Relaxed structures from a DFT study of a regular In-O bond near the interface of amorphous Al2O3 on amorphous InGaZn4O7

They can include metastable forms and reference structures, such as a clean host or a free molecule. Learned potentials proposed many of the starting structures, and made any amorphous part.

A reaction's end (Al52Ga11H2In11O155Zn44), relaxed in r2SCAN:
275
Lattice="11 0 0 0 11 0 0 0 25.5228" pbc="T T T"
Zn 3.577 4.427 0.018
Al 3.618 1.355 0.055
Zn 0.515 1.309 0.168
O 5.514 3.895 0.171
O 8.554 7.757 0.168
Al 10.647 4.587 0.344
Zn 2.237 6.987 0.374
Zn 10.508 7.91 0.438
Zn 5.08 8.638 0.38
Ga 6.639 0.505 0.514
O 6.996 9.733 0.577
In 7.545 5.821 0.666
O 3.199 8.857 0.788
H 1.704 3.278 1.262
Zn 8.621 2.295 1.434
O 2.999 5.632 1.429
O 6.002 7.204 1.43
O 3.988 1.821 1.727
O 10.431 1.553 1.834
H 2.211 3.14 1.793
O 6.886 1.359 2.126
O 7.758 3.98 2.061
O 10.803 4.486 2.145
O 0.865 7.602 2.087
In 7.747 8.459 2.118
In 5.709 3.189 2.283
Zn 4.463 6.517 2.394
Zn 1.345 5.696 2.568
O 8.675 6.604 2.566
Zn 2.365 8.883 2.635
Zn 10.74 10.891 2.802
O 9.549 9.365 2.947
O 1.687 10.664 3.049
Ga 3.071 0.922 3.089
Zn 0.338 2.762 3.186
O 4.857 4.863 3.328
Zn 10.483 7.682 3.533
In 8.956 4.816 3.628
O 3.8 7.905 3.631
O 6.962 9.584 3.657
Zn 6.327 0.621 3.861
O 2.176 2.381 3.885
O 4.428 10.961 3.852
O 5.512 2.507 4.39
O 1.952 5.446 4.434
Zn 5.274 8.95 4.45
Ga 8.661 10.014 4.6
O 10.212 3.356 4.713
In 3.432 3.828 4.7
O 10.3 0.16 4.793
Zn 5.747 5.74 4.828
O 0.93 8.362 4.85
O 9.965 6.294 5.033
Zn 2.61 7.287 5.079
Zn 1.029 10.308 5.237
O 7.575 5.008 5.267
O 7.69 0.436 5.362
O 6.359 7.373 5.565
Zn 4.323 0.513 5.726
In 0.387 4.818 5.753
O 8.932 8.63 5.786
Zn 9.456 1.573 5.915
Ga 8.136 6.855 5.907
O 4.664 4.659 6.106
O 2.467 0.229 6.191
In 6.477 3.237 6.18
O 5.097 9.75 6.221
In 10.757 7.937 6.606
O 1.861 3.586 6.66
O 3.276 7.722 6.832
Zn 6.678 10.791 6.92
O 5.43 1.458 7.049
Zn 1.556 1.653 7.01
O 8.229 2.471 7.143
Zn 5.373 8.143 7.248
O 0.597 6.158 7.43
O 0.781 9.506 7.441
Zn 2.841 9.591 7.415
O 10.741 1.494 7.585
O 8.762 6.888 7.727
Zn 4.704 5.111 7.99
O 6.276 4.037 8.21
Zn 2.37 6.787 8.226
O 6.794 9.613 8.44
Zn 9.731 2.872 8.538
Ga 2.002 3.834 8.523
O 5.613 6.755 8.541
Zn 4.262 1.181 8.578
Zn 0.073 10.85 8.628
Zn 7.016 2.34 8.781
Zn 7.322 5.626 8.849
O 2.592 2.119 8.887
Zn 10.265 5.723 8.942
O 3.876 10.296 8.921
O 3.137 5.126 9.134
In 8.386 8.502 9.164
O 8.815 4.475 9.338
O 0.42 4.008 9.412
O 9.545 10.149 9.689
O 2.365 7.74 9.843
O 5.712 1.394 9.934
O 8.584 2.046 10.065
Zn 5.721 10.225 10.072
O 10.434 7.161 10.235
O 1.188 10.976 10.245
O 7.544 7.072 10.424
Zn 5.541 7.281 10.398
In 2.865 9.613 10.687
Ga 8.579 0.377 10.816
In 2.161 1.705 10.976
Ga 1.08 7.274 11.041
Ga 8.439 3.685 11.097
Zn 3.476 5.117 11.222
O 4.782 8.843 11.247
O 6.617 3.913 11.336
O 7.2 10.358 11.345
Ga 5.426 2.482 11.38
Zn 0.423 4.406 11.372
Zn 10.809 10.002 11.402
O 3.722 3.195 11.514
Zn 8.989 6.951 11.739
O 3.498 0.32 11.811
O 9.62 4.947 11.833
O 4.948 6.144 11.944
O 1.708 5.783 12.035
O 1.203 8.818 12.035
O 9.793 0.431 12.185
O 0.737 2.67 12.155
O 9.409 8.651 12.643
Zn 6.481 5.309 12.762
O 8.461 2.649 12.871
Zn 4.745 7.848 12.98
Zn 7.752 9.584 13.021
O 5.646 1.632 13.118
Ga 10.191 1.994 13.127
Al 4.132 0.54 13.412
O 8.009 6.236 13.604
Zn 0.021 8.592 13.681
Zn 9.673 5.286 13.787
O 3.015 7.538 13.868
Zn 4.312 3.274 14.037
Al 2.005 6.08 14.012
Ga 7.118 2.431 14.102
Zn 1.58 2.693 14.14
O 6.348 8.327 14.1
O 2.725 4.437 14.215
O 0.221 6.676 14.215
O 3.202 1.67 14.285
O 6.187 4.08 14.322
O 4.234 9.989 14.327
O 0.211 1.253 14.412
O 10.528 3.731 14.384
O 7.215 10.643 14.598
O 1.244 9.628 14.827
Al 2.865 8.924 14.934
Al 7.578 7.316 14.964
Al 5.793 9.766 15.248
Al 0.373 0.001 15.549
O 7.802 1.898 15.752
O 9.053 7.825 15.836
O 9.717 10.425 15.949
Al 8.134 0.19 15.967
Al 5.894 4.782 16.045
O 4.346 5.703 16
O 1.819 6.016 15.976
Al 0.181 6.719 16.044
O 4.586 3.255 16.139
Al 10.755 3.775 16.105
Al 2.961 4.443 16.133
O 1.492 3.26 16.249
O 6.824 6.378 16.227
O 5.323 0.166 16.546
O 10.101 5.421 16.579
O 3.189 8.421 16.583
O 6.371 8.908 16.697
O 7.391 4.159 16.973
Al 9.732 8.97 16.965
O 0.908 0.533 17.058
Al 4.829 1.791 17.089
O 0.334 8.198 17.063
O 9.848 2.864 17.239
Al 3.506 6.499 17.399
Al 1.612 2.002 17.522
Al 7.954 2.535 17.519
Al 8.537 5.381 17.527
O 7.735 0.03 17.716
Al 6.416 7.466 17.792
Al 1.926 8.662 17.823
O 3.281 1.543 17.932
O 3.061 4.733 17.922
Al 6.077 10.256 17.972
O 6.156 2.338 18.192
O 5.019 6.561 18.43
O 7.779 6.612 18.566
O 2.419 7.205 18.623
O 9.473 9.436 18.664
O 2.217 10.042 18.838
O 1.087 2.943 18.919
O 8.774 1.912 19.097
Al 10.189 3.081 19.098
O 9.166 4.585 19.084
O 5.975 8.829 19.075
Al 8.934 0.149 19.235
Al 3.324 0.354 19.247
O 5.083 0.14 19.323
Al 2.498 4.188 19.476
Al 5.734 3.1 19.707
O 6.446 4.695 20.045
O 3.934 3.109 20.099
O 1.127 5.3 20.066
Al 8.178 5.629 20.145
Al 5.183 5.934 20.074
O 0.723 8.415 20.145
Al 9.996 8.508 20.06
O 10.669 0.26 20.26
Al 2.016 6.967 20.331
Al 1.177 10.149 20.419
O 9.338 6.993 20.468
O 3.561 5.584 20.635
Al 5.032 8.649 20.567
O 7.75 10.81 20.553
O 2.44 0.431 20.789
Al 6.098 0.349 20.857
O 10.522 3.038 20.941
O 3.301 8.344 20.98
O 5.904 2.075 21.139
O 5.845 7.161 21.187
Al 0.557 4.373 21.423
O 9.513 9.192 21.643
Al 10.737 1.437 21.667
O 5.294 9.988 21.662
Al 4.259 2.634 21.841
O 2.171 3.768 22.047
O 8.35 5.554 22.02
O 1.821 6.646 22.143
Al 9.019 7.301 22.19
Al 8.398 10.489 22.225
O 0.946 10.07 22.36
O 9.23 1.132 22.525
Al 3.273 5.34 22.505
Al 2.347 0.322 22.581
O 3.96 1.15 22.764
O 4.706 4.087 22.812
Al 2.962 8.076 22.753
O 1.061 1.615 22.94
O 6.833 0.327 22.997
O 10.768 4.831 22.958
O 7.622 7.943 23.004
Al 5.963 7.222 23.082
O 4.198 6.832 23.163
Al 8.94 4.587 23.333
O 10.424 7.501 23.283
O 7.542 3.379 23.394
Al 10.609 9.316 23.375
Al 5.065 10.572 23.387
O 3.251 9.853 23.493
Al 7.896 1.662 23.556
Al 0.805 6.36 23.663
Al 1.643 3.261 23.776
O 8.957 9.952 23.895
Al 6.033 4.218 23.998
O 2.268 5.093 24.091
O 5.745 8.871 24.096
O 6.52 5.884 24.208
O 1.924 7.875 24.232
Al 7.692 8.893 24.554
O 3.03 2.744 24.758
Al 2.115 9.583 25.018
O 5.046 0.422 25.082
O 0.361 3.164 25.088
O 9.049 4.746 25.117
O 0.288 9.557 25.092
O 8.018 1.479 25.282
O 0.33 6.146 25.432
O 2.167 0.335 25.508

A reaction's end (Al52Ga11H2In11O155Zn44), relaxed in r2SCAN:
275
Lattice="11 0 0 0 11 0 0 0 25.5228" pbc="T T T"
Zn 3.576 4.426 0.02
Al 3.616 1.353 0.058
Zn 0.514 1.308 0.17
O 5.513 3.894 0.174
O 8.552 7.756 0.17
Al 10.645 4.586 0.347
Zn 2.236 6.986 0.377
Zn 10.506 7.908 0.441
Zn 5.078 8.637 0.382
Ga 6.637 0.504 0.516
O 6.995 9.732 0.579
In 7.543 5.819 0.669
O 3.198 8.855 0.79
H 1.705 3.275 1.262
Zn 8.62 2.294 1.436
O 2.997 5.63 1.431
O 6 7.203 1.433
O 3.988 1.818 1.729
O 10.43 1.552 1.836
H 2.204 3.14 1.8
O 6.884 1.358 2.128
O 7.756 3.979 2.063
O 10.801 4.485 2.147
O 0.864 7.6 2.089
In 7.745 8.458 2.121
In 5.707 3.188 2.286
Zn 4.461 6.516 2.396
Zn 1.343 5.694 2.571
O 8.673 6.603 2.569
Zn 2.362 8.882 2.637
Zn 10.739 10.89 2.805
O 9.547 9.364 2.95
Ga 3.07 0.921 3.091
O 1.685 10.663 3.05
Zn 0.335 2.761 3.189
O 4.855 4.862 3.33
Zn 10.481 7.681 3.535
In 8.954 4.816 3.63
O 3.797 7.904 3.633
O 6.96 9.583 3.66
Zn 6.325 0.62 3.864
O 2.174 2.38 3.886
O 4.426 10.959 3.854
O 5.509 2.506 4.392
O 1.95 5.445 4.436
Zn 5.272 8.95 4.452
Ga 8.658 10.013 4.602
O 10.21 3.355 4.716
In 3.43 3.827 4.702
O 10.298 0.159 4.796
Zn 5.744 5.739 4.831
O 0.927 8.361 4.853
O 9.962 6.293 5.036
Zn 2.607 7.286 5.081
Zn 1.026 10.306 5.243
O 7.573 5.007 5.27
O 7.688 0.435 5.365
O 6.357 7.372 5.568
Zn 4.322 0.513 5.727
In 0.385 4.817 5.755
O 8.93 8.629 5.788
Zn 9.453 1.571 5.918
Ga 8.134 6.853 5.909
O 4.662 4.657 6.109
O 2.466 0.228 6.192
In 6.475 3.235 6.183
O 5.094 9.748 6.224
In 10.755 7.936 6.608
O 1.859 3.585 6.662
O 3.274 7.721 6.835
Zn 6.676 10.789 6.923
Zn 1.554 1.653 7.011
O 5.428 1.456 7.051
O 8.227 2.47 7.145
Zn 5.371 8.141 7.25
O 0.595 6.156 7.432
O 0.78 9.506 7.441
Zn 2.841 9.591 7.417
O 10.74 1.492 7.588
O 8.761 6.888 7.73
Zn 4.702 5.109 7.993
O 6.274 4.035 8.213
Zn 2.369 6.786 8.228
O 6.792 9.611 8.442
Zn 9.73 2.871 8.541
Ga 2 3.833 8.525
O 5.612 6.754 8.543
Zn 4.261 1.18 8.581
Zn 0.073 10.848 8.63
Zn 7.015 2.339 8.784
O 2.59 2.118 8.89
Zn 7.32 5.625 8.852
Zn 10.264 5.722 8.944
O 3.874 10.295 8.924
O 3.135 5.125 9.136
In 8.384 8.501 9.167
O 8.813 4.473 9.34
O 0.418 4.007 9.414
O 9.544 10.148 9.691
O 2.363 7.739 9.845
O 5.711 1.393 9.936
O 8.583 2.045 10.067
Zn 5.72 10.223 10.074
O 10.433 7.159 10.237
O 1.187 10.975 10.248
O 7.543 7.071 10.426
Zn 5.539 7.28 10.401
In 2.864 9.612 10.69
Ga 8.578 0.375 10.819
In 2.16 1.704 10.978
Ga 1.079 7.273 11.044
Ga 8.438 3.684 11.099
Zn 3.474 5.116 11.225
O 4.78 8.842 11.25
O 6.616 3.912 11.338
O 7.199 10.355 11.346
Ga 5.425 2.48 11.382
Zn 0.422 4.405 11.374
Zn 10.808 10.001 11.404
O 3.721 3.193 11.517
Zn 8.988 6.949 11.742
O 3.497 0.318 11.814
O 9.619 4.946 11.835
O 4.947 6.143 11.946
O 1.706 5.782 12.037
O 1.202 8.817 12.038
O 9.791 0.429 12.188
O 0.735 2.669 12.157
O 9.408 8.65 12.645
Zn 6.48 5.308 12.765
O 8.461 2.648 12.873
Zn 4.744 7.846 12.983
Zn 7.751 9.583 13.023
O 5.645 1.63 13.12
Ga 10.191 1.993 13.129
Al 4.131 0.539 13.414
O 8.008 6.235 13.607
Zn 0.02 8.591 13.684
Zn 9.672 5.284 13.789
O 3.014 7.537 13.87
Zn 4.311 3.274 14.039
Al 2.004 6.079 14.015
Ga 7.117 2.43 14.104
Zn 1.579 2.692 14.142
O 6.347 8.324 14.104
O 2.724 4.437 14.218
O 0.22 6.675 14.218
O 3.202 1.67 14.287
O 6.186 4.079 14.325
O 4.233 9.988 14.329
O 0.211 1.251 14.414
O 10.527 3.729 14.386
O 7.213 10.641 14.601
O 1.243 9.627 14.83
Al 2.864 8.924 14.936
Al 7.578 7.314 14.967
Al 5.792 9.764 15.251
Al 0.372 0 15.551
O 7.8 1.897 15.755
O 9.053 7.825 15.838
Al 8.133 0.189 15.97
Al 5.893 4.78 16.047
O 4.346 5.703 16.003
O 1.819 6.015 15.979
Al 0.18 6.717 16.047
O 9.716 10.424 15.951
O 4.584 3.254 16.142
Al 10.753 3.774 16.107
Al 2.961 4.442 16.135
O 6.828 6.375 16.232
O 1.491 3.26 16.251
O 5.322 0.165 16.548
O 10.098 5.42 16.58
O 3.188 8.421 16.585
O 6.368 8.906 16.7
O 7.389 4.155 16.976
Al 9.732 8.969 16.967
O 0.908 0.532 17.059
Al 4.828 1.79 17.091
O 0.333 8.197 17.066
O 9.847 2.861 17.241
Al 3.505 6.499 17.401
Al 1.61 2.001 17.524
Al 7.953 2.533 17.521
Al 8.532 5.383 17.526
O 7.734 0.028 17.718
Al 6.415 7.466 17.796
Al 1.925 8.661 17.825
O 3.28 1.542 17.934
O 3.061 4.732 17.925
Al 6.075 10.255 17.974
O 6.155 2.336 18.194
O 5.018 6.561 18.433
O 7.777 6.612 18.57
O 2.418 7.204 18.625
O 9.472 9.435 18.667
O 2.216 10.041 18.841
O 1.085 2.943 18.921
O 8.773 1.911 19.099
Al 10.188 3.081 19.099
O 9.163 4.584 19.084
O 5.974 8.828 19.078
Al 8.933 0.148 19.238
Al 3.322 0.353 19.25
O 5.081 0.139 19.325
Al 2.497 4.187 19.478
Al 5.732 3.099 19.709
O 6.444 4.693 20.047
O 3.932 3.108 20.102
O 1.125 5.3 20.068
Al 8.177 5.627 20.147
Al 5.182 5.933 20.077
O 0.722 8.415 20.148
Al 9.995 8.505 20.062
O 10.668 0.259 20.262
Al 2.015 6.966 20.334
Al 1.175 10.148 20.421
O 9.34 6.99 20.471
O 3.559 5.583 20.637
Al 5.03 8.648 20.57
O 7.748 10.809 20.555
O 2.438 0.43 20.791
Al 6.097 0.347 20.86
O 10.52 3.038 20.943
O 3.3 8.343 20.983
O 5.903 2.073 21.142
O 5.843 7.16 21.19
Al 0.555 4.373 21.425
O 9.511 9.19 21.644
Al 10.736 1.437 21.669
O 5.292 9.988 21.664
Al 4.258 2.632 21.843
O 2.169 3.768 22.05
O 8.347 5.553 22.022
O 1.819 6.645 22.145
Al 9.018 7.3 22.192
Al 8.396 10.488 22.227
O 0.945 10.069 22.363
O 9.228 1.131 22.526
Al 3.271 5.338 22.508
Al 2.345 0.321 22.584
O 3.958 1.149 22.767
O 4.704 4.086 22.815
Al 2.96 8.075 22.755
O 1.059 1.615 22.943
O 6.831 0.325 23
O 10.765 4.831 22.96
O 7.62 7.942 23.007
Al 5.961 7.221 23.084
O 4.196 6.831 23.165
Al 8.937 4.587 23.335
O 10.423 7.5 23.285
O 7.54 3.378 23.396
Al 10.607 9.315 23.378
Al 5.064 10.57 23.39
O 3.249 9.852 23.495
Al 7.894 1.661 23.558
Al 0.804 6.359 23.665
Al 1.642 3.26 23.779
O 8.955 9.951 23.897
Al 6.031 4.217 24.001
O 2.266 5.092 24.094
O 5.743 8.869 24.098
O 6.519 5.883 24.21
O 1.923 7.874 24.235
Al 7.69 8.892 24.556
O 3.028 2.743 24.761
Al 2.113 9.582 25.02
O 5.044 0.421 25.085
O 0.359 3.163 25.09
O 9.046 4.745 25.119
O 0.286 9.556 25.095
O 8.016 1.478 25.284
O 0.328 6.145 25.434
O 2.165 0.334 25.51

A reaction's end (Al52Ga11H2In11O155Zn44), relaxed in r2SCAN:
275
Lattice="11 0 0 0 11 0 0 0 25.5228" pbc="T T T"
Zn 0.539 1.308 0.089
O 5.811 4.037 0.173
O 8.566 7.721 0.16
Al 10.644 4.594 0.362
Zn 5.02 8.694 0.366
Ga 6.608 0.479 0.493
Zn 3.832 4.186 0.474
Zn 10.535 7.842 0.52
In 7.475 5.797 0.591
O 7.029 9.727 0.571
O 3.159 8.978 0.747
O 5.933 7.248 1.326
O 3.325 1.211 1.361
Zn 8.678 2.175 1.399
O 3.057 5.669 1.455
H 3.591 2.137 1.587
O 10.505 1.475 1.78
H 4.122 3.27 1.994
O 6.752 1.349 2.091
O 10.876 4.482 2.143
In 7.701 8.402 2.112
O 7.967 3.785 2.174
O 0.745 7.569 2.179
In 5.947 3.343 2.427
Zn 4.504 6.604 2.434
Zn 1.37 5.741 2.535
O 8.37 6.447 2.507
Zn 2.302 8.77 2.514
Zn 10.659 10.839 2.803
O 9.489 9.299 2.982
Ga 2.889 0.742 3.125
Zn 0.367 2.782 3.129
O 1.561 10.487 3.143
O 5.022 5.042 3.43
O 3.763 7.963 3.635
O 2.228 2.4 3.719
In 8.985 4.825 3.677
Zn 10.544 7.763 3.705
O 6.911 9.561 3.652
O 4.397 0.037 3.843
Zn 6.31 0.618 3.842
O 5.536 2.555 4.426
O 2.018 5.439 4.404
Zn 5.211 9.015 4.467
In 3.528 3.847 4.579
Ga 8.604 9.992 4.616
O 10.27 3.346 4.713
O 10.247 0.146 4.795
Zn 5.764 5.85 4.986
O 9.978 6.283 4.994
O 0.943 8.326 5.007
Zn 2.634 7.285 5.103
Zn 0.976 10.286 5.285
O 7.636 0.423 5.356
O 7.606 5.046 5.359
Zn 4.311 0.607 5.716
In 0.447 4.836 5.724
O 6.416 7.46 5.684
O 8.988 8.622 5.78
Zn 9.456 1.583 5.907
Ga 8.18 6.87 5.958
O 2.448 0.276 6.138
O 4.648 4.652 6.128
In 6.481 3.281 6.221
O 5.003 9.796 6.238
O 1.861 3.587 6.67
In 10.764 7.963 6.756
O 3.32 7.714 6.854
Zn 6.626 10.812 6.923
Zn 1.541 1.673 6.999
O 5.418 1.487 7.069
O 8.223 2.461 7.147
Zn 5.405 8.187 7.302
O 0.624 6.142 7.442
Zn 2.912 9.623 7.356
O 0.831 9.555 7.481
O 10.733 1.505 7.588
O 8.856 6.955 7.766
Zn 4.685 5.109 8.006
Zn 2.396 6.796 8.238
O 6.259 4.032 8.256
O 6.755 9.592 8.418
Zn 9.726 2.886 8.537
Ga 1.983 3.845 8.525
Zn 4.248 1.209 8.595
O 5.614 6.744 8.572
Zn 0.092 10.889 8.653
Zn 7.016 2.332 8.79
O 2.579 2.133 8.911
Zn 7.289 5.617 8.923
O 3.873 10.318 8.928
Zn 10.267 5.726 8.955
O 3.125 5.122 9.159
In 8.356 8.531 9.216
O 8.805 4.487 9.342
O 0.405 4.009 9.426
O 9.55 10.165 9.682
O 5.713 1.394 9.948
O 2.374 7.739 9.86
O 8.583 2.054 10.072
Zn 5.694 10.239 10.075
O 10.443 7.16 10.254
O 1.177 10.996 10.282
O 7.534 7.075 10.449
Zn 5.519 7.29 10.417
In 2.85 9.626 10.681
Ga 8.582 0.383 10.814
In 2.162 1.722 10.995
Ga 8.438 3.69 11.106
Ga 1.087 7.278 11.055
Zn 3.47 5.126 11.227
O 6.616 3.929 11.335
O 4.768 8.857 11.256
O 7.225 10.304 11.294
Ga 5.43 2.493 11.386
Zn 0.421 4.416 11.381
Zn 10.802 10.01 11.424
O 3.73 3.207 11.551
Zn 8.996 6.949 11.749
O 3.505 0.329 11.804
O 9.616 4.951 11.844
O 4.938 6.152 11.96
O 1.203 8.825 12.043
O 1.706 5.788 12.052
O 9.77 0.434 12.203
O 0.727 2.679 12.164
O 9.408 8.655 12.645
Zn 6.478 5.321 12.767
O 8.449 2.657 12.874
Zn 4.731 7.859 12.988
Zn 7.747 9.588 13.013
O 5.651 1.625 13.112
Ga 10.18 2.005 13.133
Al 4.13 0.547 13.407
O 8.007 6.244 13.609
Zn 0.017 8.585 13.685
Zn 9.67 5.295 13.8
O 3.009 7.547 13.884
Zn 4.297 3.287 14.011
Al 2.003 6.088 14.02
Ga 7.105 2.435 14.106
Zn 1.57 2.696 14.144
O 6.343 8.334 14.093
O 2.71 4.442 14.223
O 0.22 6.676 14.233
O 3.197 1.68 14.273
O 6.169 4.082 14.314
O 4.227 9.998 14.324
O 0.204 1.259 14.412
O 10.515 3.73 14.385
O 7.209 10.651 14.585
O 1.234 9.633 14.815
Al 2.855 8.941 14.94
Al 7.571 7.328 14.964
Al 5.787 9.777 15.238
Al 0.363 0 15.536
O 7.777 1.903 15.756
O 9.04 7.837 15.841
O 9.706 10.435 15.937
Al 8.123 0.199 15.96
Al 5.879 4.777 16.038
O 4.343 5.709 15.985
O 1.83 6.031 15.993
O 4.574 3.252 16.139
Al 10.742 3.771 16.105
Al 2.965 4.434 16.128
Al 0.187 6.723 16.064
O 1.482 3.255 16.25
O 6.836 6.37 16.226
O 5.319 0.179 16.54
O 10.089 5.424 16.57
O 3.173 8.457 16.596
O 6.359 8.912 16.678
O 0.921 0.504 17.045
O 7.364 4.147 16.964
Al 9.728 8.985 16.958
Al 4.816 1.795 17.104
O 0.329 8.217 17.065
O 9.832 2.848 17.227
Al 3.472 6.516 17.366
Al 1.605 1.981 17.515
Al 7.925 2.533 17.532
Al 8.496 5.395 17.492
O 7.726 0.04 17.708
Al 6.398 7.475 17.78
Al 1.915 8.706 17.85
O 3.064 4.736 17.907
O 3.272 1.54 17.952
Al 6.067 10.267 17.962
O 6.13 2.339 18.23
O 4.989 6.585 18.411
O 7.737 6.599 18.564
O 2.379 7.205 18.594
O 9.476 9.457 18.654
O 1.072 2.93 18.904
O 2.218 10.08 18.889
O 9.143 4.587 19.041
O 8.763 1.914 19.099
Al 10.172 3.092 19.073
O 5.99 8.836 19.051
Al 8.926 0.152 19.23
O 5.078 0.133 19.328
Al 3.32 0.391 19.319
Al 2.485 4.174 19.437
Al 5.672 3.073 19.76
Al 5.179 5.927 20.042
Al 10.012 8.523 20.041
O 3.863 3.08 20.099
O 6.418 4.664 20.052
O 1.135 5.267 20.059
Al 8.179 5.625 20.12
O 0.736 8.435 20.148
O 10.685 0.272 20.273
Al 2.017 6.953 20.302
O 9.34 7.005 20.414
Al 5.029 8.64 20.518
Al 1.193 10.165 20.477
O 7.74 10.812 20.542
O 3.567 5.571 20.618
Al 6.091 0.339 20.866
O 2.482 0.42 20.908
O 10.484 3.067 20.905
O 3.312 8.312 20.917
O 5.851 7.158 21.145
O 5.755 2.03 21.202
Al 0.587 4.327 21.415
Al 10.684 1.478 21.646
O 9.522 9.193 21.62
O 5.286 9.967 21.636
Al 4.082 2.654 21.884
O 8.389 5.554 21.983
O 2.232 3.749 22.075
O 1.814 6.646 22.094
Al 9.012 7.312 22.134
Al 8.393 10.459 22.214
O 0.921 10.051 22.423
O 9.191 1.12 22.496
Al 3.295 5.349 22.497
Al 2.207 0.339 22.748
Al 2.976 8.063 22.683
O 4.697 4.084 22.818
O 0.962 1.73 22.893
O 10.794 4.793 22.947
O 7.63 7.999 22.935
O 6.821 0.285 22.971
O 3.787 1.261 23.019
Al 5.986 7.231 23.022
O 4.212 6.834 23.136
O 10.396 7.48 23.246
O 7.563 3.367 23.333
Al 8.95 4.585 23.314
Al 10.583 9.286 23.414
O 3.337 9.741 23.42
Al 5.127 10.396 23.382
Al 7.87 1.643 23.531
Al 0.755 6.354 23.597
Al 1.639 3.374 23.838
Al 6.077 4.249 23.92
O 8.961 9.951 23.897
O 2.24 5.16 24.054
O 6.59 5.905 24.073
O 5.787 8.812 24.104
O 1.925 7.835 24.169
Al 7.719 8.862 24.56
O 2.013 0.308 24.802
O 3.03 2.877 24.886
Al 2.078 9.48 24.924
O 5.062 0.329 25.014
Al 3.538 1.228 25.009
O 0.387 3.183 25.138
O 9.048 4.73 25.104
O 0.268 9.452 25.136
O 7.986 1.456 25.259
O 0.345 6.132 25.407
Zn 2.447 6.612 25.511
